Relaxed crystal structures

Zr26RuO54 (Fm-3m), relaxed in r2SCAN:
{"group": "Fm-3m", "cell": {"a": 15.24}, "sites": [["Zr", "24e", 0.3328, 0, 0], ["Zr", "32f", 0.333, 0.333, 0.333], ["Zr", "48h", 0, 0.1657, 0.1657], ["Ru", "4a", 0, 0, 0], ["O", "8c", 0.25, 0.25, 0.25], ["O", "32f", 0.081, 0.081, 0.081], ["O", "32f", 0.4165, 0.4165, 0.4165], ["O", "48g", 0.0835, 0.25, 0.25], ["O", "96k", 0.0834, 0.0834, 0.2491]]}

Zr26TiO54 (Fm-3m), relaxed in r2SCAN:
{"group": "Fm-3m", "cell": {"a": 15.238}, "sites": [["Zr", "24e", 0.3329, 0, 0], ["Zr", "32f", 0.333, 0.333, 0.333], ["Zr", "48h", 0, 0.1657, 0.1657], ["Ti", "4a", 0, 0, 0], ["O", "8c", 0.25, 0.25, 0.25], ["O", "32f", 0.081, 0.081, 0.081], ["O", "32f", 0.4165, 0.4165, 0.4165], ["O", "48g", 0.0835, 0.25, 0.25], ["O", "96k", 0.0834, 0.0834, 0.2492]]}

Zr26MoO54 (Fm-3m), relaxed in r2SCAN:
{"group": "Fm-3m", "cell": {"a": 15.25}, "sites": [["Zr", "24e", 0.333, 0, 0], ["Zr", "32f", 0.3331, 0.3331, 0.3331], ["Zr", "48h", 0, 0.1661, 0.1661], ["Mo", "4a", 0, 0, 0], ["O", "8c", 0.25, 0.25, 0.25], ["O", "32f", 0.0819, 0.0819, 0.0819], ["O", "32f", 0.4165, 0.4165, 0.4165], ["O", "48g", 0.0834, 0.25, 0.25], ["O", "96k", 0.0834, 0.0834, 0.2494]]}

YZr26O54 (Fm-3m), relaxed in r2SCAN:
{"group": "Fm-3m", "cell": {"a": 15.3}, "sites": [["Y", "4a", 0, 0, 0], ["Zr", "24e", 0.3338, 0, 0], ["Zr", "32f", 0.3335, 0.3335, 0.3335], ["Zr", "48h", 0, 0.1667, 0.1667], ["O", "8c", 0.25, 0.25, 0.25], ["O", "32f", 0.0869, 0.0869, 0.0869], ["O", "32f", 0.4169, 0.4169, 0.4169], ["O", "48g", 0.0836, 0.25, 0.25], ["O", "96k", 0.0831, 0.0831, 0.2514]]}

LuZr26O54 (Fm-3m), relaxed in r2SCAN:
{"group": "Fm-3m", "cell": {"a": 15.289}, "sites": [["Lu", "4a", 0, 0, 0], ["Zr", "24e", 0.3336, 0, 0], ["Zr", "32f", 0.3333, 0.3333, 0.3333], ["Zr", "48h", 0, 0.1666, 0.1666], ["O", "8c", 0.25, 0.25, 0.25], ["O", "32f", 0.086, 0.086, 0.086], ["O", "32f", 0.4168, 0.4168, 0.4168], ["O", "48g", 0.0835, 0.25, 0.25], ["O", "96k", 0.0832, 0.0832, 0.251]]}

Zr26SnO54 (R-3m), relaxed in r2SCAN:
{"group": "R-3m", "cell": {"a": 10.773, "c": 26.736}, "sites": [["Zr", "6c", 0, 0, 0.332], ["Zr", "18f", 0.3319, 0, 0], ["Zr", "18h", 0.11, 0.89, 0.5568], ["Zr", "18h", 0.1109, 0.8891, 0.221], ["Zr", "18h", 0.1117, 0.8883, 0.8883], ["Sn", "3a", 0, 0, 0], ["O", "6c", 0, 0, 0.0966], ["O", "6c", 0, 0, 0.2497], ["O", "6c", 0, 0, 0.4101], ["O", "18h", 0.1035, 0.8965, 0.9692], ["O", "18h", 0.1068, 0.8932, 0.4697], ["O", "18h", 0.1083, 0.8917, 0.3093], ["O", "18h", 0.1079, 0.8921, 0.8086], ["O", "18h", 0.1196, 0.8804, 0.139], ["O", "18h", 0.1198, 0.8802, 0.6377], ["O", "36i", 0.0022, 0.3243, 0.7493]]}

ZrO2 (Fm-3m), no spin, relaxed in r2SCAN:
{"group": "Fm-3m", "cell": {"a": 5.089}, "sites": [["Zr", "4a", 0, 0, 0], ["O", "8c", 0.25, 0.25, 0.25]]}

Zr26TiO54 (Fm-3m), no spin, relaxed in r2SCAN:
{"group": "Fm-3m", "cell": {"a": 15.237}, "sites": [["Zr", "24e", 0.3328, 0, 0], ["Zr", "32f", 0.333, 0.333, 0.333], ["Zr", "48h", 0, 0.1657, 0.1657], ["Ti", "4a", 0, 0, 0], ["O", "8c", 0.25, 0.25, 0.25], ["O", "32f", 0.081, 0.081, 0.081], ["O", "32f", 0.4165, 0.4165, 0.4165], ["O", "48g", 0.0835, 0.25, 0.25], ["O", "96k", 0.0834, 0.0834, 0.2492]]}

Zr15SnO32 (Im-3m), no spin, relaxed in r2SCAN:
{"group": "Im-3m", "cell": {"a": 10.177}, "sites": [["Zr", "6b", 0, 0.5, 0.5], ["Zr", "24h", 0, 0.2498, 0.2498], ["Sn", "2a", 0, 0, 0], ["O", "16f", 0.1243, 0.1243, 0.1243], ["O", "48k", 0.1251, 0.1251, 0.3748]]}
